Relaxed surfaces of ScMoFO4 (Pnma)

Miller indices refer to the conventional cell with roughly a = 12.3 Å, b = 5.7 Å, c = 7.2 Å. A slab's termination, or an adsorbate's site, needn't be the most stable one. Unless it was free, the lattice is the bulk crystal's, which may come from another functional.

A (100) slab (4 F, 4 Mo, 16 O and 4 Sc atoms), relaxed in r2SCAN:
28
Lattice="5.8025 0 0 0 7.2207 0 0 0 28.3993" pbc="T T F"
O 1.451 0.028 7.579
Mo 1.451 6.876 9.221
O 2.916 5.921 9.62
O 5.787 5.921 9.62
O 1.451 1.169 10.182
Sc 4.352 4.967 10.637
F 2.965 3.529 11.016
F 5.739 3.529 11.016
Sc 1.451 2.407 11.762
O 4.352 6.006 12.352
O 2.919 1.261 12.763
O 5.785 1.261 12.763
Mo 4.352 0.353 13.209
O 1.451 3.698 13.458
O 4.352 0.087 14.941
Mo 1.451 3.963 15.19
O 0.018 4.871 15.636
O 2.884 4.871 15.636
O 1.451 2.396 16.048
Sc 4.352 6.017 16.637
F 0.064 7.14 17.383
F 2.837 7.14 17.383
Sc 1.451 1.357 17.762
O 4.352 4.779 18.217
O 0.015 2.311 18.779
O 2.886 2.311 18.779
Mo 4.352 3.266 19.179
O 4.352 3.638 20.82

A (011) slab (12 F, 12 Mo, 48 O and 12 Sc atoms), relaxed in r2SCAN:
84
Lattice="9.2632 0 0 0 12.3617 0 0 0 29.8693" pbc="T T F"
O 9.212 7.768 7.405
O 4.61 10.754 7.362
F 5.464 6.116 8.214
Mo 4.508 10.529 9.027
Mo 9.158 8.106 9.051
O 0.223 9.869 9.31
O 4.802 8.828 9.414
O 2.857 11.005 9.581
O 7.548 7.718 9.673
Sc 5.612 6.966 9.836
O 5.754 11.582 9.832
O 1.125 7.081 9.907
Sc 1.002 11.476 10.161
F 8.446 0.08 10.256
F 3.773 6.196 10.498
O 1.87 1.018 10.621
O 6.563 5.225 10.77
Sc 6.599 0.625 10.927
O 0.102 4.615 10.922
Sc 1.948 5.598 10.93
O 4.693 1.513 11.087
O 7.374 2.519 11.191
O 2.761 3.668 11.228
Mo 3.041 1.954 11.538
Mo 7.753 4.223 11.533
O 5.654 7.693 11.969
O 0.949 10.836 12.063
F 6.733 12.263 12.734
F 1.865 6.212 12.785
O 2.826 1.585 13.255
O 7.724 4.533 13.28
Mo 5.56 8.06 13.654
Mo 0.873 10.409 13.78
O 5.849 9.792 13.887
O 1.154 8.687 13.975
O 3.943 7.637 14.26
O 8.56 10.816 14.426
O 6.793 7.123 14.514
O 2.116 11.304 14.634
Sc 2.052 6.967 14.697
Sc 6.597 11.534 14.694
F 4.766 0.003 14.785
F 0.218 6.184 15.085
Sc 2.933 0.786 15.172
O 2.868 5.123 15.235
Sc 7.65 5.353 15.175
O 7.455 0.942 15.355
O 5.688 4.635 15.444
O 1.042 1.456 15.609
O 3.83 2.506 15.895
O 8.398 3.611 15.983
Mo 4.112 4.228 16.09
Mo 8.687 1.879 16.215
O 2.159 7.766 16.614
O 6.523 10.714 16.59
F 3.12 0.032 17.085
F 7.515 6.082 17.135
O 4.035 4.655 17.806
O 8.594 1.512 17.901
Mo 1.943 8.134 18.332
Mo 6.495 10.404 18.336
O 2.223 9.849 18.641
O 6.873 8.7 18.678
O 0.292 7.694 18.783
Sc 7.649 6.806 18.943
O 4.882 10.796 18.947
Sc 3.036 11.779 18.939
O 7.685 11.406 19.099
O 3.115 7.199 19.248
F 1.212 0.015 19.371
F 5.802 6.26 19.613
Sc 3.983 5.295 19.708
Sc 8.636 0.786 20.033
O 3.86 0.9 19.962
O 8.494 5.401 20.037
O 6.7 1.537 20.197
O 2.127 4.824 20.288
O 0.182 2.647 20.456
O 4.762 3.689 20.559
Mo 5.09 1.925 20.818
Mo 0.476 4.349 20.842
F 8.783 12.297 21.655
O 5.036 1.587 22.464
O 0.374 4.573 22.507
